Relaxed surfaces of SiMn3Os4 (Im-3m)

Miller indices refer to the conventional cell with roughly a = 6.0 Å. A slab's termination, or an adsorbate's site, needn't be the most stable one. Unless it was free, the lattice is the bulk crystal's, which may come from another functional.

A (110) slab (9 Mn, 12 Os and 3 Si atoms, net moment 27.5 μB), relaxed in r2SCAN with the first 12 atoms held:
24
Lattice="5.1528 0 0 -1.7176 4.8581 0 0 0 24.8981" pbc="T T F"
Mn 1.718 2.429 5.751
Si 0 0 6
Os 2.576 0 6.046
Os -0.859 2.429 6.046
Mn 3.436 1.214 8.027
Mn -0.001 3.644 8.027
Os 0.863 1.22 8.069
Os 2.573 3.638 8.069
Mn 0 0 10.147
Os 2.576 0 10.147
Os -0.859 2.429 10.147
Si 1.718 2.429 10.147
Os 0.873 1.235 12.215
Os 2.562 3.624 12.215
Mn 3.435 1.214 12.302
Mn 0 3.644 12.302
Si 0 0 14.128
Os 2.576 0 14.398
Os -0.859 2.429 14.398
Mn 1.718 2.429 14.404
Os 0.695 0.982 16.247
Os 2.741 3.876 16.247
Mn 3.187 1.39 16.769
Mn 0.248 3.468 16.769

A (110) slab (9 Mn, 12 Os and 3 Si atoms, net moment 27.5 μB), relaxed in r2SCAN with the first 12 atoms held:
24
Lattice="5.1528 0 0 -1.7176 4.8581 0 0 0 24.8981" pbc="T T F"
Mn 3.202 1.379 5.669
Mn 0.233 3.479 5.669
Os 0.702 0.992 6.135
Os 2.733 3.866 6.135
Os 2.576 0 8.024
Os -0.859 2.429 8.024
Mn 1.718 2.429 7.994
Si 0 0 8.235
Os 0.859 1.215 10.147
Mn 3.435 1.215 10.147
Mn 0 3.644 10.147
Os 2.576 3.644 10.147
Os 2.576 0 12.246
Os -0.859 2.429 12.246
Mn 0 0 12.267
Si 1.718 2.429 12.281
Os 0.861 1.218 14.342
Os 2.574 3.64 14.342
Mn 3.436 1.214 14.373
Mn 0 3.644 14.373
Si 0 0 16.413
Os 2.576 0 16.356
Os -0.859 2.429 16.356
Mn 1.718 2.429 16.657

A (110) slab with N added as an adsorbate (27 Mn, 1 N, 36 Os and 9 Si atoms, net moment 80.5 μB), relaxed in r2SCAN with the first 36 atoms held:
73
Lattice="-6.8704 4.8581 0 -1.7176 -9.7162 0 0 0 24.8981" pbc="T T F"
Mn -6.87 -2.429 5.751
Mn -1.718 -2.429 5.751
Mn -3.435 2.429 5.751
Os -2.576 -7.287 6.046
Os -6.012 -4.858 6.046
Si -3.435 -4.858 6
Os -0.859 -4.858 6.046
Os -4.294 -2.429 6.046
Si -5.153 0 6
Os -2.576 0 6.046
Si 0 0 6
Os -6.012 2.429 6.046
Mn -1.719 -6.072 8.027
Mn -5.152 -3.644 8.027
Mn -3.436 -1.214 8.027
Mn -6.869 1.214 8.027
Mn -1.717 1.214 8.027
Mn -5.154 3.644 8.027
Os -4.298 -6.078 8.069
Os -7.725 -3.638 8.069
Os -2.573 -3.638 8.069
Os -6.015 -1.22 8.069
Os -0.863 -1.22 8.069
Os -4.29 1.22 8.069
Os -2.576 -7.287 10.147
Os -6.012 -4.858 10.147
Mn -3.435 -4.858 10.147
Os -0.859 -4.858 10.147
Si -6.87 -2.429 10.147
Os -4.294 -2.429 10.147
Si -1.718 -2.429 10.147
Mn -5.153 0 10.147
Os -2.576 0 10.147
Mn 0 0 10.147
Os -6.012 2.429 10.147
Si -3.435 2.429 10.147
Os -4.297 -6.077 12.24
Os -7.721 -3.632 12.224
Os -2.573 -3.639 12.24
Os -6.019 -1.226 12.224
Os -0.867 -1.226 12.221
Os -4.286 1.226 12.221
Mn -3.436 -8.497 12.279
Mn -6.866 -6.072 12.279
Mn -1.717 -6.073 12.291
Mn -5.153 -3.643 12.291
Mn -3.434 -1.219 12.279
Mn -6.875 1.214 12.279
Si -3.435 -4.858 14.231
Si -5.145 0.011 14.191
Si -0.007 -0.01 14.191
Mn -6.87 -2.429 14.336
Os -2.566 -7.308 14.382
Os -6.034 -4.855 14.382
Os -4.304 -2.408 14.382
Mn -1.718 -2.429 14.378
Os -7.706 -0.003 14.382
Os -2.576 0 14.357
Os -6.011 2.429 14.357
Mn -3.435 2.429 14.378
Os -0.741 -1.049 16.245
Os -4.411 1.049 16.245
Os -4.21 -5.954 16.264
Os -2.66 -3.762 16.264
Os -7.785 -3.723 16.313
Os -5.956 -1.135 16.313
Mn -3.283 -1.285 16.639
Mn -6.988 1.335 16.639
Mn -1.87 1.285 16.639
Mn -5.035 3.524 16.639
Mn -1.664 -6.111 16.701
Mn -5.207 -3.606 16.701
N -6.87 -2.428 17.44

A (110) slab with O added as an adsorbate (27 Mn, 1 O, 36 Os and 9 Si atoms, net moment 81.8 μB), relaxed in r2SCAN with the first 36 atoms held:
73
Lattice="-6.8704 4.8581 0 -1.7176 -9.7162 0 0 0 24.8981" pbc="T T F"
Mn -6.87 -2.429 5.751
Mn -1.718 -2.429 5.751
Mn -3.435 2.429 5.751
Os -2.576 -7.287 6.046
Os -6.012 -4.858 6.046
Si -3.435 -4.858 6
Os -0.859 -4.858 6.046
Os -4.294 -2.429 6.046
Si -5.153 0 6
Os -2.576 0 6.046
Si 0 0 6
Os -6.012 2.429 6.046
Mn -1.719 -6.072 8.027
Mn -5.152 -3.644 8.027
Mn -3.436 -1.214 8.027
Mn -6.869 1.214 8.027
Mn -1.717 1.214 8.027
Mn -5.154 3.644 8.027
Os -4.298 -6.078 8.069
Os -7.725 -3.638 8.069
Os -2.573 -3.638 8.069
Os -6.015 -1.22 8.069
Os -0.863 -1.22 8.069
Os -4.29 1.22 8.069
Os -2.576 -7.287 10.147
Os -6.012 -4.858 10.147
Mn -3.435 -4.858 10.147
Os -0.859 -4.858 10.147
Si -6.87 -2.429 10.147
Os -4.294 -2.429 10.147
Si -1.718 -2.429 10.147
Mn -5.153 0 10.147
Os -2.576 0 10.147
Mn 0 0 10.147
Os -6.012 2.429 10.147
Si -3.435 2.429 10.147
Os -4.303 -6.09 12.217
Os -7.716 -3.622 12.224
Os -2.568 -3.624 12.214
Os -6.027 -1.237 12.231
Os -0.867 -1.229 12.229
Os -4.284 1.235 12.212
Mn -1.713 -6.068 12.296
Mn -5.156 -3.648 12.297
Mn -3.432 -1.205 12.3
Mn -6.871 1.212 12.285
Mn -1.719 1.211 12.298
Mn -5.155 3.645 12.296
Si -3.428 -4.853 14.143
Si -5.156 0.006 14.146
Si -8.568 -4.83 14.167
Os -2.588 -7.278 14.383
Os -6.025 -4.861 14.406
Mn -6.886 -2.441 14.429
Os -4.307 -2.424 14.388
Mn -1.732 -2.435 14.371
Os -7.727 -0.004 14.397
Os -2.573 0.013 14.42
Os -6.012 2.419 14.381
Mn -3.438 2.425 14.374
Os -4.217 -5.838 16.214
Os -2.723 -3.857 16.244
Os -0.736 -1.041 16.194
Os -7.917 -3.801 16.345
Os -5.84 -0.954 16.258
Os -4.398 1.031 16.26
Mn -5.378 -3.456 16.678
Mn -3.219 -1.393 16.741
Mn -5.009 3.513 16.661
Mn -3.655 -8.295 16.83
Mn -1.481 -6.082 16.75
Mn -7.088 1.382 16.75
O -2.002 -7.649 17.709

A (110) slab with O added as an adsorbate (27 Mn, 1 O, 36 Os and 9 Si atoms, net moment 83.5 μB), relaxed in r2SCAN with the first 36 atoms held:
73
Lattice="-6.8704 4.8581 0 -1.7176 -9.7162 0 0 0 24.8981" pbc="T T F"
Mn -6.87 -2.429 5.751
Mn -1.718 -2.429 5.751
Mn -3.435 2.429 5.751
Os -2.576 -7.287 6.046
Os -6.012 -4.858 6.046
Si -3.435 -4.858 6
Os -0.859 -4.858 6.046
Os -4.294 -2.429 6.046
Si -5.153 0 6
Os -2.576 0 6.046
Si 0 0 6
Os -6.012 2.429 6.046
Mn -1.719 -6.072 8.027
Mn -5.152 -3.644 8.027
Mn -3.436 -1.214 8.027
Mn -6.869 1.214 8.027
Mn -1.717 1.214 8.027
Mn -5.154 3.644 8.027
Os -4.298 -6.078 8.069
Os -7.725 -3.638 8.069
Os -2.573 -3.638 8.069
Os -6.015 -1.22 8.069
Os -0.863 -1.22 8.069
Os -4.29 1.22 8.069
Os -2.576 -7.287 10.147
Os -6.012 -4.858 10.147
Mn -3.435 -4.858 10.147
Os -0.859 -4.858 10.147
Si -6.87 -2.429 10.147
Os -4.294 -2.429 10.147
Si -1.718 -2.429 10.147
Mn -5.153 0 10.147
Os -2.576 0 10.147
Mn 0 0 10.147
Os -6.012 2.429 10.147
Si -3.435 2.429 10.147
Os -4.303 -6.085 12.232
Os -7.715 -3.624 12.213
Os -2.568 -3.631 12.231
Os -6.025 -1.234 12.213
Os -0.871 -1.232 12.217
Os -4.281 1.232 12.217
Mn -3.435 -8.499 12.294
Mn -6.868 -6.071 12.294
Mn -1.72 -6.071 12.299
Mn -5.15 -3.645 12.299
Mn -3.435 -1.217 12.294
Mn -6.873 1.214 12.294
Si -5.152 0.001 14.132
Si 0 0 14.133
Si -3.435 -4.858 14.166
Os -2.572 -7.295 14.396
Os -6.021 -4.856 14.396
Mn -6.87 -2.429 14.354
Os -4.299 -2.421 14.396
Mn -1.714 -2.424 14.413
Os -7.72 -0.002 14.396
Os -2.576 0 14.376
Os -6.012 2.429 14.376
Mn -3.438 2.424 14.415
Os -0.656 -0.928 16.234
Os -4.497 0.927 16.234
Os -4.136 -5.849 16.272
Os -2.733 -3.866 16.27
Os -7.852 -3.818 16.293
Os -5.89 -1.042 16.293
Mn -3.16 -1.371 16.722
Mn -7.11 1.422 16.722
Mn -1.994 1.372 16.722
Mn -4.912 3.436 16.722
Mn -1.541 -6.2 16.814
Mn -5.332 -3.519 16.814
O -6.869 -2.428 17.553

A (110) slab (27 Mn, 36 Os and 9 Si atoms, net moment 82.6 μB), relaxed in r2SCAN with the first 36 atoms held:
72
Lattice="-6.8704 4.8581 0 -1.7176 -9.7162 0 0 0 24.8981" pbc="T T F"
Mn -6.87 -2.429 5.751
Mn -1.718 -2.429 5.751
Mn -3.435 2.429 5.751
Os -2.576 -7.287 6.046
Os -6.012 -4.858 6.046
Si -3.435 -4.858 6
Os -0.859 -4.858 6.046
Os -4.294 -2.429 6.046
Si -5.153 0 6
Os -2.576 0 6.046
Si 0 0 6
Os -6.012 2.429 6.046
Mn -1.719 -6.072 8.027
Mn -5.152 -3.644 8.027
Mn -3.436 -1.214 8.027
Mn -6.869 1.214 8.027
Mn -1.717 1.214 8.027
Mn -5.154 3.644 8.027
Os -4.298 -6.078 8.069
Os -7.725 -3.638 8.069
Os -2.573 -3.638 8.069
Os -6.015 -1.22 8.069
Os -0.863 -1.22 8.069
Os -4.29 1.22 8.069
Os -2.576 -7.287 10.147
Os -6.012 -4.858 10.147
Mn -3.435 -4.858 10.147
Os -0.859 -4.858 10.147
Si -6.87 -2.429 10.147
Os -4.294 -2.429 10.147
Si -1.718 -2.429 10.147
Mn -5.153 0 10.147
Os -2.576 0 10.147
Mn 0 0 10.147
Os -6.012 2.429 10.147
Si -3.435 2.429 10.147
Os -4.308 -6.092 12.216
Os -7.715 -3.624 12.216
Os -2.563 -3.624 12.216
Os -6.025 -1.234 12.216
Os -0.873 -1.234 12.216
Os -4.28 1.234 12.216
Mn -1.717 -6.073 12.302
Mn -5.153 -3.643 12.302
Mn -3.435 -1.215 12.302
Mn -6.871 1.215 12.303
Mn -1.718 1.215 12.302
Mn -5.152 3.643 12.302
Si -3.437 -4.858 14.129
Si -5.153 0 14.13
Si 0 0 14.129
Os -2.576 -7.286 14.4
Os -6.011 -4.858 14.399
Os -0.859 -4.858 14.4
Mn -6.87 -2.429 14.402
Os -4.293 -2.429 14.399
Mn -1.717 -2.429 14.402
Os -2.577 0 14.399
Os -6.011 2.43 14.4
Mn -3.435 2.428 14.402
Os -4.127 -5.839 16.249
Os -7.894 -3.877 16.249
Os -2.74 -3.877 16.249
Os -5.848 -0.979 16.249
Os -0.694 -0.978 16.25
Os -4.458 0.98 16.251
Mn -1.467 -6.251 16.771
Mn -5.403 -3.464 16.771
Mn -3.185 -1.393 16.772
Mn -7.121 1.396 16.772
Mn -1.969 1.393 16.769
Mn -4.899 3.465 16.77
